Relaxed structures: F-43m BeTe(110) on P-1 Ca2V2O7(001)

4 cells of BeTe(110) on 2 of Ca2V2O7(001), with [1-12] along [010]; the film is strained by +3.4% and −2.1% in the plane and −0.6% along its normal. The learned potential PET-MAD placed the film on the substrate, for up to three pairs of terminations. DFT then relaxed up to 6 Å on each side of the interface, with the rest of the substrate held and the rest of the film rigid, and the same atoms of each slab alone.

The interface (40 Be, 24 Ca, 84 O, 40 Te and 24 V atoms), relaxed in r2SCAN+rVV10:
212
Lattice="0.8379 6.8643 0 -13.2973 0 0 0 0 53.76" pbc="T T F"
O -11.96 0.09 7.413
O -5.311 0.09 7.413
O -8.718 5.498 8.095
O -2.069 5.498 8.095
V -10.088 6.657 8.599
V -3.44 6.657 8.599
O -6.635 3.547 8.854
O 0.013 3.547 8.854
O -10.235 1.297 9.162
O -3.586 1.297 9.162
V -7.761 4.713 9.331
V -1.112 4.713 9.331
Ca -11.115 3.4 9.592
Ca -4.466 3.4 9.592
O -10.918 5.762 9.798
O -4.27 5.762 9.798
Ca -8.079 1.491 9.906
Ca -1.43 1.491 9.906
O -8.847 3.724 10.233
O -2.198 3.724 10.233
O -7.106 5.923 10.322
O -0.458 5.923 10.322
O -12.881 1.528 11.381
O -6.232 1.528 11.381
O -11.351 3.742 11.905
O -4.702 3.742 11.905
Ca -11.961 6.041 11.897
Ca -5.312 6.041 11.897
O -9.16 1.696 12.003
O -2.511 1.696 12.003
O -9.728 6.208 12.437
O -3.08 6.208 12.437
Ca -8.978 4.03 12.512
Ca -2.329 4.03 12.512
V -12.299 2.507 12.642
V -5.65 2.507 12.642
V -9.634 0.553 13.104
V -2.985 0.553 13.104
O -7.266 6.394 13.249
O -0.617 6.394 13.249
O -6.95 3.243 13.444
O -0.302 3.243 13.444
O -11.319 1.535 13.7
O -4.67 1.535 13.7
O -11.851 5.657 14.473
O -5.202 5.657 14.473
O -9.571 3.948 14.73
O -2.922 3.948 14.73
O -9.238 0.823 14.907
O -2.589 0.823 14.907
V -6.864 6.652 15.058
V -0.215 6.652 15.058
V -10.855 4.715 15.547
V -4.206 4.715 15.547
O -6.783 1.019 15.743
O -0.134 1.019 15.743
Ca -7.561 3.188 15.742
Ca -0.913 3.188 15.742
Ca -11.176 1.222 16.157
Ca -4.528 1.222 16.157
O -7.354 5.507 16.156
O -0.705 5.507 16.156
O -11.812 3.511 16.343
O -5.163 3.511 16.343
O -10.23 5.742 16.742
O -3.582 5.742 16.742
O -9.37 1.34 17.712
O -2.721 1.34 17.712
O -7.788 3.571 18.111
O -1.139 3.571 18.111
O -12.246 1.575 18.298
O -5.598 1.575 18.298
Ca -8.424 5.86 18.297
Ca -1.775 5.86 18.297
Ca -12.038 3.894 18.712
Ca -5.39 3.894 18.712
O -6.168 6.063 18.711
O 0.481 6.063 18.711
V -8.745 2.367 18.907
V -2.096 2.367 18.907
V -12.736 0.43 19.396
V -6.087 0.43 19.396
O -10.362 6.26 19.547
O -3.713 6.26 19.547
O -10.029 3.134 19.724
O -3.38 3.134 19.724
O -7.749 1.426 19.981
O -1.1 1.426 19.981
O -8.281 5.548 20.754
O -1.632 5.548 20.754
O -12.663 3.854 20.987
O -5.997 3.863 21.019
O -12.316 0.721 21.171
O -5.689 0.684 21.208
V -9.933 6.55 21.326
V -3.323 6.533 21.363
V -7.284 4.618 21.84
V -0.664 4.571 21.806
Ca -10.638 3.063 21.933
O -9.858 0.901 22.033
O -3.25 0.899 22.036
Ca -4.007 3.074 22.018
Ca -1.016 1.053 22.414
O -10.437 5.399 22.395
Ca -7.6 1.105 22.526
O -3.755 5.405 22.502
O -1.619 3.337 22.568
O -8.252 3.401 22.599
O -0.078 5.585 23.026
O -6.653 5.652 23.021
O -12.491 1.206 23.802
O -5.855 1.208 24.178
O -10.887 3.463 24.215
O -4.069 3.359 24.388
Ca -11.509 5.743 24.456
O -8.639 1.329 24.654
Ca -4.872 5.655 24.669
O -2.028 1.311 24.826
Ca -8.631 3.649 24.941
Ca -1.888 3.683 24.873
V -11.933 2.306 24.95
O -9.264 5.819 25.105
V -5.348 2.484 25.193
O -6.455 3.751 25.295
O -2.601 5.821 25.448
O 0.138 3.156 25.638
V -9.543 0.42 25.737
V -2.166 0.014 25.869
O 0.085 6.037 25.934
O -11.008 1.359 26.116
O -4.986 1.9 26.764
O -8.689 0.238 27.165
Be -5.017 1.226 28.142
Te -5.116 5.824 28.209
Te -8.728 4.083 28.29
Te -2.518 0.811 28.43
Be -7.526 6.253 28.403
Te -12.246 2.438 28.595
Be -1.183 2.685 29.031
Be -10.955 4.331 28.98
Te -5.621 2.481 30.267
Be -8.038 2.885 30.326
Be -4.586 4.677 30.276
Te -9.105 0.714 30.402
Te -2.14 4.266 30.444
Be -0.921 6.334 30.406
Be -11.485 1.198 30.51
Te -11.822 5.951 30.453
Te -2.503 0.783 32.343
Be -4.957 1.235 32.296
Te -8.701 4.178 32.347
Te -5.186 5.911 32.336
Te -12.246 2.489 32.429
Be -1.368 2.931 32.398
Be -11.114 4.628 32.415
Be -7.603 6.351 32.376
Te -9.134 0.768 34.348
Be -11.562 1.212 34.348
Te -5.601 2.484 34.348
Be -8.029 2.929 34.348
Te -2.067 4.2 34.348
Be -4.495 4.645 34.348
Te -11.83 5.917 34.348
Be -0.961 6.361 34.348
Te -2.486 0.768 36.332
Be -4.914 1.212 36.333
Te -12.249 2.484 36.332
Be -1.38 2.929 36.333
Te -8.716 4.2 36.332
Be -11.143 4.645 36.333
Te -5.182 5.917 36.332
Be -7.61 6.361 36.333
Te -9.134 0.768 38.316
Be -11.562 1.212 38.316
Te -5.601 2.484 38.316
Be -8.029 2.929 38.316
Te -2.067 4.2 38.316
Be -4.495 4.645 38.316
Te -11.83 5.917 38.316
Be -0.961 6.361 38.316
Te -2.486 0.768 40.3
Be -4.914 1.212 40.3
Te -12.249 2.484 40.3
Be -1.38 2.929 40.3
Te -8.716 4.2 40.3
Be -11.143 4.645 40.3
Te -5.182 5.917 40.3
Be -7.61 6.361 40.3
Te -9.127 0.761 42.279
Be -11.555 1.206 42.261
Te -5.593 2.477 42.279
Be -8.021 2.923 42.261
Te -2.06 4.193 42.279
Be -4.488 4.639 42.261
Te -11.823 5.909 42.279
Be -0.954 6.355 42.261
Te -2.486 0.773 44.241
Te -12.25 2.489 44.241
Te -8.716 4.205 44.241
Te -5.182 5.921 44.241
Be -4.914 1.22 44.307
Be -1.38 2.936 44.307
Be -11.144 4.652 44.307
Be -7.61 6.368 44.307
Be -11.373 0.841 45.722
Be -7.839 2.557 45.722
Be -4.305 4.273 45.722
Be -0.771 5.989 45.722
Te -9.098 0.674 46.358
Te -5.564 2.39 46.358
Te -2.03 4.106 46.358
Te -11.793 5.822 46.358

The strained slab of F-43m BeTe(110) alone (40 Be and 40 Te atoms), relaxed in r2SCAN+rVV10:
80
Lattice="0.8379 6.8643 0 -13.2973 0 0 0 0 32" pbc="T T F"
Te -2.466 0.697 6.967
Te -12.231 2.413 6.966
Te -8.697 4.13 6.968
Te -5.162 5.847 6.966
Be -4.741 0.866 7.603
Be -1.209 2.581 7.605
Be -10.972 4.297 7.606
Be -7.438 6.014 7.603
Be -11.58 1.242 9.016
Be -8.046 2.957 9.016
Be -4.511 4.675 9.015
Be -0.98 6.389 9.018
Te -9.152 0.795 9.084
Te -5.617 2.513 9.083
Te -2.084 4.227 9.086
Te -11.849 5.943 9.084
Te -2.497 0.782 11.045
Te -12.259 2.498 11.044
Te -8.726 4.213 11.043
Te -5.192 5.93 11.044
Be -4.925 1.229 11.062
Be -1.391 2.944 11.064
Be -11.154 4.66 11.063
Be -7.621 6.376 11.063
Te -9.152 0.79 13.024
Be -11.58 1.234 13.024
Te -5.618 2.506 13.024
Be -8.046 2.95 13.024
Te -2.084 4.222 13.024
Be -4.512 4.666 13.024
Te -11.848 5.938 13.024
Be -0.978 6.382 13.024
Te -2.503 0.79 15.008
Be -4.931 1.234 15.008
Te -12.267 2.506 15.008
Be -1.397 2.95 15.008
Te -8.733 4.222 15.008
Be -11.161 4.666 15.008
Te -5.199 5.938 15.008
Be -7.627 6.382 15.008
Te -9.152 0.79 16.992
Be -11.58 1.234 16.992
Te -5.618 2.506 16.992
Be -8.046 2.95 16.992
Te -2.084 4.222 16.992
Be -4.512 4.666 16.992
Te -11.848 5.938 16.992
Be -0.978 6.382 16.992
Te -2.503 0.79 18.976
Be -4.931 1.234 18.976
Te -12.267 2.506 18.976
Be -1.397 2.95 18.976
Te -8.733 4.222 18.976
Be -11.161 4.666 18.976
Te -5.199 5.938 18.976
Be -7.627 6.382 18.976
Be -11.573 1.228 20.937
Be -8.039 2.944 20.937
Be -4.505 4.66 20.937
Be -0.971 6.376 20.937
Te -9.145 0.782 20.955
Te -5.611 2.498 20.955
Te -2.077 4.215 20.955
Te -11.841 5.931 20.955
Te -2.504 0.794 22.917
Te -12.267 2.51 22.917
Te -8.734 4.226 22.917
Te -5.2 5.942 22.917
Be -4.931 1.241 22.982
Be -1.398 2.957 22.982
Be -11.161 4.673 22.982
Be -7.627 6.389 22.982
Be -11.39 0.862 24.398
Be -7.856 2.578 24.398
Be -4.323 4.295 24.398
Be -0.789 6.011 24.398
Te -9.115 0.695 25.034
Te -5.581 2.411 25.034
Te -2.047 4.127 25.034
Te -11.811 5.843 25.034

The interface (40 Be, 24 Ca, 84 O, 40 Te and 24 V atoms), relaxed in r2SCAN+rVV10:
212
Lattice="0.8379 6.8643 0 -13.2973 0 0 0 0 51.2" pbc="T T F"
O -9.728 1.613 6.621
O -3.079 1.613 6.621
O -12.778 1.818 7.149
O -6.13 1.818 7.149
O -8.29 3.964 7.231
O -1.642 3.964 7.231
O -6.508 6.246 7.399
O 0.141 6.246 7.399
Ca -8.765 6.264 7.46
Ca -2.116 6.264 7.46
V -9.213 2.631 7.816
V -2.564 2.631 7.816
Ca -12.631 4.024 7.8
Ca -5.982 4.024 7.8
V -6.574 0.667 8.203
V 0.074 0.667 8.203
O -10.805 6.526 8.434
O -4.156 6.526 8.434
O -10.575 3.261 8.657
O -3.926 3.261 8.657
O -8.23 1.524 8.831
O -1.582 1.524 8.831
O -8.745 5.775 9.724
O -2.096 5.775 9.724
O -6.502 4.028 10.004
O 0.147 4.028 10.004
O -12.808 0.94 10.064
O -6.159 0.94 10.064
V -10.485 6.795 10.26
V -3.836 6.795 10.26
V -7.788 4.818 10.791
V -1.139 4.818 10.791
O -10.358 1.102 10.97
O -3.709 1.102 10.97
Ca -11.117 3.286 10.952
Ca -4.468 3.286 10.952
Ca -8.092 1.323 11.328
Ca -1.443 1.323 11.328
O -10.956 5.623 11.33
O -4.308 5.623 11.33
O -8.752 3.616 11.566
O -2.103 3.616 11.566
O -7.152 5.851 11.957
O -0.503 5.851 11.957
O -12.94 1.449 12.927
O -6.291 1.449 12.927
O -11.358 3.68 13.326
O -4.709 3.68 13.326
O -9.168 1.684 13.513
O -2.519 1.684 13.513
Ca -11.994 5.969 13.512
Ca -5.345 5.969 13.512
Ca -8.96 4.003 13.927
Ca -2.311 4.003 13.927
O -9.738 6.172 13.926
O -3.09 6.172 13.926
V -12.315 2.476 14.122
V -5.667 2.476 14.122
V -9.658 0.539 14.611
V -3.009 0.539 14.611
O -7.284 6.369 14.762
O -0.635 6.369 14.762
O -6.95 3.243 14.939
O -0.302 3.243 14.939
O -11.319 1.535 15.196
O -4.67 1.535 15.196
O -11.851 5.657 15.969
O -5.202 5.657 15.969
O -9.571 3.948 16.225
O -2.922 3.948 16.225
O -9.238 0.823 16.403
O -2.589 0.823 16.403
V -6.864 6.652 16.554
V -0.215 6.652 16.554
V -10.855 4.715 17.042
V -4.206 4.715 17.042
O -6.783 1.019 17.239
O -0.134 1.019 17.239
Ca -7.561 3.188 17.238
Ca -0.913 3.188 17.238
Ca -11.176 1.222 17.653
Ca -4.528 1.222 17.653
O -7.354 5.507 17.652
O -0.705 5.507 17.652
O -11.812 3.511 17.838
O -5.163 3.511 17.838
O -10.23 5.742 18.237
O -3.582 5.742 18.237
O -9.37 1.34 19.208
O -2.721 1.34 19.208
O -7.796 3.571 19.617
O -1.133 3.57 19.593
O -12.142 1.515 19.84
O -5.626 1.542 19.832
Ca -8.42 5.878 19.762
Ca -1.73 5.887 19.804
Ca -12.084 3.83 20.217
Ca -5.364 3.874 20.188
O -6.216 6.015 20.197
O 0.646 6.047 20.265
V -8.761 2.366 20.399
V -2.08 2.361 20.399
V -6.095 0.346 20.887
V -12.589 0.398 20.969
O -3.759 6.2 21.01
O -10.057 3.144 21.193
O -3.35 3.113 21.226
O -10.128 6.356 21.266
O -7.845 1.351 21.448
O -1.038 1.402 21.41
O -1.672 5.645 22.152
O -6.021 3.744 22.395
O -12.645 3.965 22.465
O -5.796 0.53 22.698
O -12.311 0.769 22.791
V -3.287 6.524 22.83
O -7.946 5.74 23.022
V -9.955 6.588 23.105
V -0.701 4.661 23.272
Ca -10.715 3.116 23.427
O -3.336 1.009 23.451
V -7.161 4.261 23.533
Ca -3.992 3.216 23.586
Ca -1.088 1.121 23.736
O -8.357 3.101 23.718
Ca -7.79 0.884 23.755
O -1.648 3.368 23.868
O -10.056 0.953 24.019
O -10.508 5.349 23.982
O -3.617 5.441 24.01
O -0.236 5.764 24.425
O -6.186 4.214 24.994
Be -6.453 4.696 26.443
Te -12.352 3.273 26.52
Te -6.206 0.062 26.57
Te -2.631 1.665 26.655
Te -8.876 5.103 26.677
Be -3.079 6.6 27.03
Be -0.338 1.441 27.238
Be -10.072 3.175 27.201
Te -5.732 3.385 28.542
Be -6.792 1.214 28.615
Be 0.213 4.566 28.562
Te -2.202 5.027 28.603
Te -9.226 1.564 28.69
Be -3.359 2.899 28.661
Be -9.488 6.277 28.662
Te -11.931 6.681 28.678
Be -0.205 1.15 30.634
Te -2.621 1.613 30.618
Be -9.952 2.881 30.634
Te -12.391 3.315 30.584
Be -6.396 4.596 30.575
Te -8.83 5.03 30.646
Be -2.889 6.315 30.621
Te -5.302 6.771 30.6
Be -6.835 1.162 32.592
Te -9.263 1.606 32.592
Be -3.301 2.878 32.592
Te -5.729 3.322 32.592
Be 0.233 4.594 32.592
Te -2.195 5.038 32.592
Be -9.531 6.31 32.592
Te -11.958 6.754 32.592
Be -0.186 1.162 34.577
Te -2.614 1.606 34.576
Be -9.95 2.878 34.577
Te -12.377 3.322 34.576
Be -6.416 4.594 34.577
Te -8.844 5.038 34.576
Be -2.882 6.31 34.577
Te -5.31 6.754 34.576
Be -6.835 1.162 36.56
Te -9.263 1.606 36.56
Be -3.301 2.878 36.56
Te -5.729 3.322 36.56
Be 0.233 4.594 36.56
Te -2.195 5.038 36.56
Be -9.531 6.31 36.56
Te -11.958 6.754 36.56
Be -0.186 1.162 38.544
Te -2.614 1.606 38.544
Be -9.95 2.878 38.544
Te -12.377 3.322 38.544
Be -6.416 4.594 38.544
Te -8.844 5.038 38.544
Be -2.882 6.31 38.544
Te -5.31 6.754 38.544
Be -6.842 1.168 40.505
Te -9.27 1.613 40.523
Be -3.308 2.884 40.505
Te -5.736 3.329 40.523
Be 0.226 4.6 40.505
Te -2.202 5.045 40.523
Be -9.538 6.316 40.505
Te -11.966 6.761 40.523
Te -2.613 1.601 42.485
Te -12.377 3.317 42.485
Te -8.843 5.034 42.485
Te -5.309 6.75 42.485
Be -0.186 1.154 42.551
Be -9.949 2.87 42.551
Be -6.415 4.586 42.551
Be -2.882 6.303 42.551
Be -7.024 1.533 43.966
Be -3.49 3.249 43.966
Be 0.043 4.965 43.966
Be -9.72 6.681 43.966
Te -9.299 1.7 44.602
Te -5.766 3.416 44.602
Te -2.232 5.132 44.602
Te -11.995 6.848 44.602
